Relaxed structures: R-3m NaLuS2(10-14) on F-43m GaAs(110)

3 cells of NaLuS2(10-14) on 4 of GaAs(110), with [20-2-1] along [1-10]; the film is strained by +0.9% and −2.5% in the plane and +0.5% along its normal. The learned potential PET-MAD placed the film on the substrate, for up to three pairs of terminations. DFT then relaxed up to 6 Å on each side of the interface, with the rest of the substrate held and the rest of the film rigid, and the same atoms of each slab alone.

The interface (48 As, 48 Ga, 21 Lu, 21 Na and 42 S atoms), relaxed in r2SCAN+rVV10:
180
Lattice="7.9899 0 0 0 11.2994 0 0 0 56" pbc="T T F"
As 3.987 1.229 7.067
As 7.982 1.229 7.067
As 3.987 6.878 7.067
As 7.982 6.878 7.067
Ga 1.99 2.421 7.736
Ga 5.985 2.421 7.736
Ga 1.99 8.071 7.736
Ga 5.985 8.071 7.736
Ga 3.994 0.015 9.22
Ga 7.989 0.015 9.22
Ga 3.994 5.665 9.22
Ga 7.989 5.665 9.22
As 1.995 4.246 9.32
As 5.99 4.246 9.32
As 1.995 9.896 9.32
As 5.99 9.896 9.32
As 3.994 1.387 11.286
As 7.989 1.387 11.286
Ga 1.997 2.811 11.317
Ga 5.992 2.811 11.317
As 3.994 7.037 11.286
As 7.989 7.037 11.286
Ga 1.997 8.46 11.317
Ga 5.992 8.46 11.317
Ga 0 0 13.299
Ga 3.995 0 13.299
As 1.998 4.237 13.299
As 5.992 4.237 13.299
Ga 0 5.65 13.299
Ga 3.995 5.65 13.299
As 1.998 9.887 13.299
As 5.992 9.887 13.299
As 0 1.412 15.297
As 3.995 1.412 15.297
Ga 1.998 2.825 15.297
Ga 5.992 2.825 15.297
As 0 7.062 15.297
As 3.995 7.062 15.297
Ga 1.998 8.475 15.297
Ga 5.992 8.475 15.297
Ga 0 0 17.294
Ga 3.995 0 17.294
As 1.998 4.237 17.294
As 5.992 4.237 17.294
Ga 0 5.65 17.294
Ga 3.995 5.65 17.294
As 1.998 9.887 17.294
As 5.992 9.887 17.294
As 0 1.412 19.292
As 3.995 1.412 19.292
Ga 1.998 2.825 19.292
Ga 5.992 2.825 19.292
As 0 7.062 19.292
As 3.995 7.062 19.292
Ga 1.998 8.475 19.292
Ga 5.992 8.475 19.292
Ga 0 0 21.289
Ga 3.995 0 21.289
As 1.998 4.237 21.289
As 5.992 4.237 21.289
Ga 0 5.65 21.289
Ga 3.995 5.65 21.289
As 1.998 9.887 21.289
As 5.992 9.887 21.289
As 0 1.412 23.287
As 3.995 1.412 23.287
Ga 1.998 2.825 23.287
Ga 5.992 2.825 23.287
As 0 7.062 23.287
As 3.995 7.062 23.287
Ga 1.998 8.475 23.287
Ga 5.992 8.475 23.287
As 1.988 4.289 25.246
Ga 3.99 11.234 25.236
As 5.996 4.277 25.258
Ga 3.993 5.684 25.292
Ga 7.986 5.707 25.344
As 1.979 9.844 25.297
As 6.007 9.844 25.311
Ga 0.002 11.276 25.276
As 3.975 1.445 27.145
As 0.019 1.424 27.242
Ga 1.985 2.85 27.191
Ga 6.006 2.777 27.166
As 3.979 7.147 27.309
Ga 1.937 8.54 27.388
Ga 6.045 8.483 27.375
As 0.01 7.014 27.477
Ga 3.948 5.285 28.824
Ga 3.944 11.046 28.823
Ga 0.021 0.03 29.246
As 5.918 3.998 29.237
As 2.057 3.948 29.337
Ga 0.014 5.233 29.281
As 5.994 9.913 29.368
As 1.976 9.839 29.454
S 7.867 1.283 31.401
S 7.928 5.246 31.812
Lu 6.05 3.243 31.985
Na 2.097 3.193 32.091
Na 2.077 7.119 32.054
Lu 6.106 10.681 32.143
S 4.241 1.327 32.161
S 4.251 5.201 32.225
Na 2.062 10.742 32.209
Lu 6.133 7.096 32.341
S 4.216 8.861 32.34
S 7.946 8.892 32.274
S 6.118 3.248 34.681
S 6.08 10.81 34.825
Na 0.205 1.354 34.94
Lu 4.225 1.37 34.86
Na 0.236 5.148 34.873
Lu 4.196 5.125 34.884
S 6.081 6.992 34.91
Lu 4.195 8.912 34.94
S 2.327 3.24 34.977
S 2.341 7.009 35.024
Na 0.213 8.907 34.973
S 2.337 10.808 35.019
S 4.198 1.362 37.592
S 4.198 5.128 37.592
S 4.198 8.895 37.592
Lu 2.316 3.256 37.686
Na 6.31 3.255 37.686
Lu 2.316 7.022 37.686
Na 6.31 7.021 37.686
Lu 2.316 10.789 37.686
Na 6.31 10.788 37.686
S 0.434 1.383 37.781
S 0.434 5.149 37.781
S 0.434 8.916 37.781
S 2.293 3.245 40.369
S 2.293 7.011 40.369
S 2.293 10.778 40.369
Lu 0.412 1.372 40.463
Na 4.406 1.372 40.463
Lu 0.412 5.139 40.463
Na 4.406 5.138 40.463
Lu 0.412 8.905 40.463
Na 4.406 8.905 40.463
S 6.52 3.266 40.558
S 6.52 7.033 40.558
S 6.52 10.799 40.558
S 0.389 1.362 43.147
S 0.389 5.128 43.147
S 0.389 8.895 43.147
Na 2.502 3.255 43.241
Lu 6.497 3.256 43.241
Na 2.502 7.021 43.241
Lu 6.497 7.022 43.241
Na 2.502 10.788 43.241
Lu 6.497 10.789 43.241
S 4.616 1.383 43.336
S 4.616 5.149 43.336
S 4.616 8.916 43.336
S 6.477 3.259 45.933
S 6.477 7.026 45.933
S 6.477 10.792 45.933
Lu 4.616 1.375 46.033
S 2.706 3.259 46.034
Lu 4.616 5.141 46.033
S 2.706 7.025 46.034
Lu 4.616 8.908 46.033
S 2.706 10.792 46.034
Na 0.575 1.375 46.05
Na 0.575 5.142 46.05
Na 0.575 8.908 46.05
Lu 2.574 3.259 48.61
Lu 2.574 7.025 48.61
Lu 2.574 10.792 48.61
S 4.485 1.374 48.711
S 4.485 5.141 48.711
S 4.485 8.907 48.711
Na 6.696 3.258 48.822
Na 6.696 7.024 48.822
Na 6.696 10.791 48.822
S 0.826 1.375 48.943
S 0.826 5.141 48.943
S 0.826 8.908 48.943

The strained slab of R-3m NaLuS2(10-14) alone (21 Lu, 21 Na and 42 S atoms), relaxed in r2SCAN+rVV10:
84
Lattice="7.9899 0 0 0 11.2994 0 0 0 30.24" pbc="T T F"
S 7.96 1.372 6.645
S 7.961 5.138 6.645
S 7.961 8.905 6.645
Na 2.098 3.256 6.752
Na 2.101 7.022 6.75
Na 2.099 10.789 6.752
S 4.321 1.372 6.873
S 4.321 5.138 6.873
S 4.321 8.905 6.873
Lu 6.215 3.255 6.983
Lu 6.215 7.022 6.983
Lu 6.215 10.788 6.982
Na 0.237 1.372 9.534
S 6.088 3.255 9.55
Na 0.237 5.14 9.534
S 6.088 7.022 9.55
Na 0.238 8.906 9.533
S 6.088 10.788 9.55
Lu 4.189 1.372 9.557
Lu 4.189 5.138 9.557
Lu 4.189 8.905 9.557
S 2.341 3.256 9.657
S 2.341 7.022 9.657
S 2.341 10.788 9.657
S 4.188 1.365 12.251
Lu 2.306 3.259 12.345
Na 6.301 3.259 12.345
S 4.188 5.132 12.251
Lu 2.306 7.026 12.345
Na 6.301 7.025 12.345
S 4.188 8.898 12.251
Lu 2.306 10.792 12.345
Na 6.301 10.792 12.345
S 0.425 1.387 12.44
S 0.425 5.153 12.44
S 0.425 8.92 12.44
S 2.284 3.248 15.028
S 2.284 7.015 15.028
S 2.284 10.781 15.028
Lu 0.402 1.376 15.122
Na 4.397 1.375 15.122
Lu 0.402 5.143 15.122
Na 4.397 5.142 15.122
Lu 0.402 8.909 15.122
Na 4.397 8.908 15.122
S 6.51 3.27 15.217
S 6.51 7.036 15.217
S 6.51 10.803 15.217
S 0.379 1.365 17.806
S 0.379 5.132 17.806
S 0.379 8.898 17.806
Na 2.492 3.259 17.9
Lu 6.488 3.259 17.9
Na 2.492 7.025 17.9
Lu 6.488 7.026 17.9
Na 2.492 10.792 17.9
Lu 6.488 10.792 17.9
S 4.606 1.387 17.995
S 4.606 5.153 17.995
S 4.606 8.92 17.995
S 6.467 3.263 20.592
S 6.467 7.029 20.592
S 6.467 10.796 20.592
Na 0.566 1.379 20.709
Lu 4.606 1.379 20.692
S 2.696 3.263 20.693
Na 0.566 5.146 20.709
Lu 4.606 5.145 20.692
S 2.696 7.029 20.693
Na 0.566 8.912 20.709
Lu 4.606 8.912 20.692
S 2.696 10.796 20.693
Lu 2.564 3.263 23.269
Lu 2.564 7.029 23.269
Lu 2.564 10.796 23.269
S 4.476 1.378 23.37
S 4.476 5.144 23.37
S 4.476 8.911 23.37
Na 6.686 3.262 23.481
Na 6.686 7.028 23.481
Na 6.686 10.795 23.481
S 0.816 1.378 23.602
S 0.816 5.145 23.602
S 0.816 8.911 23.602
